Relaxed structures: P-4m2 InGaAs2(100) [zincblende (110)] on P4mm PbTiO3(100)

2 cells of InGaAs2(100) on 3 of PbTiO3(100), with [010] along [001]; the film is strained by +0.1% and −1.5% in the plane and +0.7% along its normal. The learned potential PET-MAD placed the film on the substrate, for up to three pairs of terminations. DFT then relaxed up to 6 Å on each side of the interface, with the rest of the substrate held and the rest of the film rigid, and the same atoms of each slab alone.

The interface (24 As, 12 Ga, 12 In, 45 O, 15 Pb and 15 Ti atoms), relaxed in r2SCAN+rVV10:
123
Lattice="0 4.1329 0 -11.686 0 0 0 0 57.6" pbc="T T F"
O -9.741 2.581 7.224
O -5.845 2.581 7.224
O -1.95 2.581 7.224
Pb -11.676 3.959 7.235
Pb -7.781 3.959 7.235
Pb -3.886 3.959 7.235
O -9.745 0.439 9.084
O -5.849 0.439 9.084
O -1.954 0.439 9.084
Ti -9.734 2.214 9.071
Ti -5.839 2.214 9.071
Ti -1.944 2.214 9.071
O -7.793 2.579 9.103
O -3.898 2.579 9.103
O -0.002 2.579 9.103
O -9.742 2.558 11.075
O -5.847 2.558 11.075
O -1.951 2.558 11.075
Pb -11.678 4.118 11.099
Pb -7.783 4.118 11.099
Pb -3.887 4.118 11.099
O -9.738 0.443 13.01
O -5.843 0.443 13.01
O -1.948 0.443 13.01
Ti -9.738 2.231 13.01
Ti -5.843 2.231 13.01
Ti -1.948 2.231 13.01
O -7.791 2.542 13.01
O -3.895 2.542 13.01
O 0 2.542 13.01
Pb -7.791 0.016 14.957
Pb -3.895 0.016 14.957
Pb 0 0.016 14.957
O -9.738 2.542 14.957
O -5.843 2.542 14.957
O -1.948 2.542 14.957
O -9.738 0.443 16.905
O -5.843 0.443 16.905
O -1.948 0.443 16.905
Ti -9.738 2.231 16.905
Ti -5.843 2.231 16.905
Ti -1.948 2.231 16.905
O -7.791 2.542 16.905
O -3.895 2.542 16.905
O 0 2.542 16.905
Pb -7.791 0.016 18.853
Pb -3.895 0.016 18.853
Pb 0 0.016 18.853
O -9.738 2.542 18.853
O -5.843 2.542 18.853
O -1.948 2.542 18.853
O -9.729 0.448 20.77
O -5.866 0.457 20.817
O -1.943 0.462 20.808
Ti -9.755 2.216 20.756
Ti -5.823 2.234 20.78
Ti -1.97 2.234 20.795
O -11.685 2.545 20.807
O -3.901 2.538 20.775
O -7.785 2.558 20.796
Pb -7.717 0.027 22.723
O -9.681 2.455 22.735
O -5.839 2.564 22.748
Pb -0.126 0.068 22.812
O -1.972 2.557 22.757
Pb -3.924 0.055 22.942
Ti -9.759 2.26 24.529
O -11.631 2.523 24.502
O -5.86 0.464 24.614
Ti -5.952 2.218 24.648
O -7.841 2.502 24.645
O -1.937 0.474 24.654
Ti -1.997 2.236 24.666
O -3.873 2.508 24.781
O -9.834 0.467 25.061
In -10.802 0.377 27.049
As -0.673 2.448 27.176
As -6.059 2.471 27.296
In -4.618 0.401 27.656
As -8.959 0.368 29.026
Ga -7.592 2.433 29.202
Ga -1.531 2.431 29.43
As -2.852 0.367 29.48
In -10.33 0.371 31.28
As -6.255 2.437 31.319
In -4.652 0.371 31.387
As -0.209 2.437 31.457
As -8.855 0.366 33.437
As -3.012 0.366 33.437
Ga -7.505 2.433 33.437
Ga -1.662 2.433 33.437
In -10.427 0.386 35.516
In -4.583 0.386 35.516
As -6.165 2.452 35.516
As -0.322 2.452 35.516
As -8.855 0.366 37.595
As -3.012 0.366 37.595
Ga -7.505 2.433 37.595
Ga -1.662 2.433 37.595
In -10.427 0.386 39.674
In -4.583 0.386 39.674
As -6.165 2.452 39.674
As -0.322 2.452 39.674
As -8.855 0.366 41.753
As -3.012 0.366 41.753
Ga -7.505 2.433 41.753
Ga -1.662 2.433 41.753
In -10.427 0.386 43.833
In -4.583 0.386 43.833
As -6.165 2.452 43.832
As -0.322 2.452 43.832
As -8.888 0.38 45.947
As -3.045 0.38 45.947
Ga -7.526 2.447 45.877
Ga -1.683 2.447 45.877
As -6.151 2.45 47.929
As -0.308 2.45 47.929
In -10.396 0.384 48.133
In -4.553 0.384 48.133
Ga -7.901 2.451 49.613
Ga -2.058 2.451 49.613
As -8.989 0.386 50.388
As -3.147 0.386 50.388

The strained slab of P-4m2 InGaAs2(100) [zincblende (110)] alone (24 As, 12 Ga and 12 In atoms), relaxed in r2SCAN+rVV10:
48
Lattice="0 4.1329 0 -11.686 0 0 0 0 38.4" pbc="T T F"
As -6.404 2.429 7.507
As -0.561 2.429 7.507
In -10.846 0.364 8.14
In -5.004 0.363 8.141
Ga -7.491 2.431 9.725
Ga -1.647 2.431 9.725
As -8.85 0.364 9.777
As -3.007 0.364 9.778
In -10.434 0.368 11.88
In -4.591 0.368 11.881
As -6.187 2.435 11.855
As -0.344 2.435 11.855
As -8.854 0.363 13.942
As -3.011 0.363 13.942
Ga -7.504 2.431 13.942
Ga -1.661 2.431 13.942
In -10.425 0.384 16.021
In -4.582 0.384 16.021
As -6.164 2.449 16.021
As -0.321 2.449 16.021
As -8.854 0.363 18.1
As -3.011 0.363 18.1
Ga -7.504 2.431 18.1
Ga -1.661 2.431 18.1
In -10.425 0.384 20.179
In -4.582 0.384 20.179
As -6.164 2.449 20.179
As -0.321 2.449 20.179
As -8.854 0.363 22.258
As -3.011 0.363 22.258
Ga -7.504 2.431 22.259
Ga -1.661 2.431 22.259
In -10.425 0.384 24.338
In -4.582 0.384 24.338
As -6.164 2.449 24.338
As -0.321 2.449 24.338
Ga -7.525 2.444 26.382
Ga -1.682 2.444 26.382
As -8.887 0.378 26.452
As -3.044 0.378 26.452
As -6.15 2.448 28.434
As -0.307 2.448 28.434
In -10.395 0.381 28.638
In -4.552 0.381 28.638
Ga -7.9 2.449 30.118
Ga -2.057 2.449 30.118
As -8.988 0.384 30.893
As -3.145 0.384 30.893

The interface (24 As, 12 Ga, 12 In, 45 O, 15 Pb and 15 Ti atoms), relaxed in r2SCAN+rVV10:
123
Lattice="0 4.1329 0 -11.686 0 0 0 0 57.6" pbc="T T F"
O -9.741 2.581 7.262
O -5.845 2.581 7.262
O -1.95 2.581 7.262
Pb -11.676 3.959 7.273
Pb -7.781 3.959 7.273
Pb -3.886 3.959 7.273
O -9.745 0.439 9.122
O -5.849 0.439 9.122
O -1.954 0.439 9.122
Ti -9.734 2.214 9.109
Ti -5.839 2.214 9.109
Ti -1.944 2.214 9.109
O -7.793 2.579 9.141
O -3.898 2.579 9.141
O -0.002 2.579 9.141
O -9.742 2.558 11.114
O -5.847 2.558 11.114
O -1.951 2.558 11.114
Pb -11.678 4.118 11.137
Pb -7.783 4.118 11.137
Pb -3.887 4.118 11.137
O -9.738 0.443 13.047
O -5.843 0.443 13.047
O -1.948 0.443 13.047
Ti -9.738 2.231 13.047
Ti -5.843 2.231 13.047
Ti -1.948 2.231 13.047
O -7.791 2.542 13.047
O -3.895 2.542 13.047
O 0 2.542 13.047
Pb -7.791 0.016 14.995
Pb -3.895 0.016 14.995
Pb 0 0.016 14.995
O -9.738 2.542 14.995
O -5.843 2.542 14.995
O -1.948 2.542 14.995
O -9.738 0.443 16.943
O -5.843 0.443 16.943
O -1.948 0.443 16.943
Ti -9.738 2.231 16.943
Ti -5.843 2.231 16.943
Ti -1.948 2.231 16.943
O -7.791 2.542 16.943
O -3.895 2.542 16.943
O 0 2.542 16.943
Pb -7.791 0.016 18.89
Pb -3.895 0.016 18.89
Pb 0 0.016 18.89
O -9.738 2.542 18.89
O -5.843 2.542 18.89
O -1.948 2.542 18.89
O -9.723 0.446 20.82
O -1.936 0.466 20.84
Ti -9.755 2.217 20.807
Ti -5.824 2.237 20.817
Ti -1.978 2.241 20.832
O -11.673 2.548 20.85
O -3.906 2.533 20.813
O -7.789 2.566 20.822
O -5.88 0.459 20.856
Pb -7.73 0.023 22.732
Pb -0.142 0.09 22.812
O -9.631 2.41 22.811
O -5.878 2.571 22.779
O -1.953 2.579 22.768
Pb -3.944 0.083 23.004
O -11.606 2.539 24.481
O -5.882 0.475 24.646
O -1.929 0.486 24.649
Ti -9.779 2.267 24.625
Ti -5.984 2.227 24.68
Ti -2.016 2.253 24.678
O -3.874 2.506 24.742
O -7.854 2.516 24.756
O -9.913 0.509 25.34
Ga -10.933 0.453 27.001
As -0.624 2.52 27.061
As -5.895 2.528 27.314
Ga -4.822 0.463 27.967
As -9.385 0.439 29.109
In -7.78 2.504 29.187
In -1.666 2.503 29.416
As -3.211 0.437 29.692
Ga -10.496 0.443 31.373
As -6.197 2.511 31.356
Ga -4.832 0.446 31.529
As -0.14 2.509 31.493
As -9.235 0.439 33.519
As -3.392 0.439 33.519
In -7.653 2.504 33.519
In -1.81 2.504 33.519
Ga -10.575 0.458 35.598
Ga -4.732 0.458 35.598
As -6.082 2.525 35.598
As -0.239 2.525 35.598
As -9.235 0.439 37.677
As -3.392 0.439 37.677
In -7.653 2.504 37.677
In -1.81 2.504 37.677
Ga -10.575 0.458 39.756
Ga -4.732 0.458 39.756
As -6.082 2.525 39.756
As -0.239 2.525 39.756
As -9.235 0.439 41.835
As -3.392 0.439 41.835
In -7.653 2.504 41.835
In -1.81 2.504 41.835
Ga -10.575 0.458 43.914
Ga -4.732 0.458 43.914
As -6.082 2.525 43.914
As -0.239 2.525 43.914
As -9.258 0.456 46.002
As -3.415 0.456 46.002
In -7.663 2.522 45.975
In -1.82 2.522 45.975
Ga -10.562 0.454 48.131
Ga -4.719 0.454 48.131
As -6.079 2.52 48.078
As -0.236 2.52 48.078
In -8.075 2.518 49.715
In -2.232 2.518 49.715
As -9.476 0.451 50.35
As -3.633 0.451 50.35

The strained slab of P-4m2 InGaAs2(100) [zincblende (110)] alone (24 As, 12 Ga and 12 In atoms), relaxed in r2SCAN+rVV10:
48
Lattice="0 4.1329 0 -11.686 0 0 0 0 38.4" pbc="T T F"
As -6.22 2.508 7.505
As -0.377 2.508 7.505
Ga -10.984 0.441 8.295
Ga -5.142 0.441 8.295
In -7.629 2.508 9.759
In -1.786 2.508 9.759
As -9.22 0.441 9.968
As -3.377 0.442 9.968
As -6.118 2.51 11.938
As -0.275 2.51 11.938
Ga -10.6 0.444 12.022
Ga -4.757 0.443 12.021
As -9.24 0.439 14.062
As -3.397 0.439 14.062
In -7.658 2.504 14.062
In -1.815 2.504 14.062
Ga -10.58 0.457 16.141
Ga -4.737 0.457 16.141
As -6.087 2.525 16.141
As -0.244 2.525 16.141
As -9.24 0.439 18.22
As -3.397 0.439 18.22
In -7.658 2.504 18.22
In -1.815 2.504 18.22
Ga -10.58 0.457 20.299
Ga -4.737 0.457 20.299
As -6.087 2.525 20.299
As -0.244 2.525 20.299
As -9.24 0.439 22.378
As -3.397 0.439 22.378
In -7.658 2.504 22.378
In -1.815 2.504 22.378
Ga -10.58 0.457 24.457
Ga -4.737 0.457 24.457
As -6.087 2.525 24.457
As -0.244 2.525 24.457
As -9.264 0.456 26.545
As -3.42 0.456 26.545
In -7.668 2.522 26.518
In -1.825 2.522 26.518
As -6.084 2.52 28.621
As -0.241 2.52 28.621
Ga -10.567 0.454 28.674
Ga -4.724 0.454 28.674
In -8.08 2.518 30.258
In -2.237 2.518 30.258
As -9.481 0.451 30.893
As -3.638 0.451 30.893

The interface (24 As, 12 Ga, 12 In, 45 O, 15 Pb and 15 Ti atoms), relaxed in r2SCAN+rVV10:
123
Lattice="0 4.1329 0 -11.686 0 0 0 0 57.6" pbc="T T F"
O -11.683 2.51 7.078
O -7.788 2.51 7.078
O -3.892 2.51 7.078
O -9.738 0.468 7.188
O -5.842 0.468 7.188
O -1.947 0.468 7.188
Ti -9.741 2.236 7.266
Ti -5.845 2.236 7.266
Ti -1.95 2.236 7.266
Pb -7.791 0.076 8.931
Pb -3.896 0.076 8.931
Pb 0 0.076 8.931
O -9.738 2.512 9.076
O -5.843 2.512 9.076
O -1.948 2.512 9.076
O -9.74 0.462 11.042
O -5.844 0.462 11.042
O -1.949 0.462 11.042
O -7.79 2.549 11.039
O -3.894 2.549 11.039
O 0.001 2.549 11.039
Ti -9.745 2.227 11.062
Ti -5.849 2.227 11.062
Ti -1.954 2.227 11.062
Pb -7.791 0.016 12.975
Pb -3.895 0.016 12.975
Pb 0 0.016 12.975
O -9.738 2.542 12.975
O -5.843 2.542 12.975
O -1.948 2.542 12.975
O -9.738 0.443 14.923
O -5.843 0.443 14.923
O -1.948 0.443 14.923
Ti -9.738 2.231 14.923
Ti -5.843 2.231 14.923
Ti -1.948 2.231 14.923
O -7.791 2.542 14.923
O -3.895 2.542 14.923
O 0 2.542 14.923
Pb -7.791 0.016 16.87
Pb -3.895 0.016 16.87
Pb 0 0.016 16.87
O -9.738 2.542 16.87
O -5.843 2.542 16.87
O -1.948 2.542 16.87
O -9.738 0.443 18.818
O -5.843 0.443 18.818
O -1.948 0.443 18.818
Ti -9.738 2.231 18.818
Ti -5.843 2.231 18.818
Ti -1.948 2.231 18.818
O -7.791 2.542 18.818
O -3.895 2.542 18.818
O 0 2.542 18.818
Pb -3.908 0.016 20.702
O -5.871 2.559 20.734
O -1.914 2.569 20.734
Pb -11.647 4.109 20.748
O -9.727 2.534 20.797
Pb -7.835 4.12 20.755
O -3.904 2.545 22.617
O -5.856 0.423 22.716
O -1.968 0.437 22.667
Ti -5.858 2.217 22.698
Ti -1.979 2.236 22.694
O -7.797 2.574 22.748
O -9.69 0.449 22.834
O -11.653 2.512 22.752
Ti -9.733 2.219 22.863
Pb -0.246 0.079 24.501
O -5.789 2.566 24.541
O -1.992 2.587 24.547
Pb -3.956 4.058 24.51
Pb -7.659 4.032 24.64
O -9.608 2.517 24.844
In -9.963 2.317 27.037
As -5.493 0.277 27.304
As -11.488 0.253 27.392
In -4.085 2.337 27.89
As -8.179 2.324 29.144
Ga -6.813 0.257 29.385
As -2.151 2.329 29.548
Ga -0.798 0.262 29.581
In -9.579 2.326 31.396
As -5.476 0.259 31.488
In -3.876 2.325 31.54
As -11.158 0.26 31.602
Ga -6.754 0.262 33.585
Ga -0.911 0.262 33.585
As -8.104 2.33 33.585
As -2.261 2.33 33.585
As -11.257 0.243 35.664
As -5.414 0.243 35.664
In -9.675 2.309 35.664
In -3.832 2.309 35.664
Ga -6.754 0.262 37.743
Ga -0.911 0.262 37.743
As -8.104 2.33 37.743
As -2.261 2.33 37.743
As -11.257 0.243 39.823
As -5.414 0.243 39.823
In -9.675 2.309 39.823
In -3.832 2.309 39.823
Ga -6.754 0.262 41.902
Ga -0.911 0.262 41.902
As -8.104 2.33 41.902
As -2.261 2.33 41.902
As -11.257 0.243 43.981
As -5.414 0.243 43.981
In -9.675 2.309 43.981
In -3.832 2.309 43.981
Ga -6.775 0.248 46.026
Ga -0.932 0.248 46.026
As -8.137 2.315 46.096
As -2.294 2.315 46.096
As -11.243 0.245 48.078
As -5.4 0.245 48.078
In -9.645 2.312 48.281
In -3.802 2.312 48.281
Ga -7.15 0.244 49.761
Ga -1.307 0.244 49.761
As -8.239 2.309 50.536
As -2.396 2.309 50.536
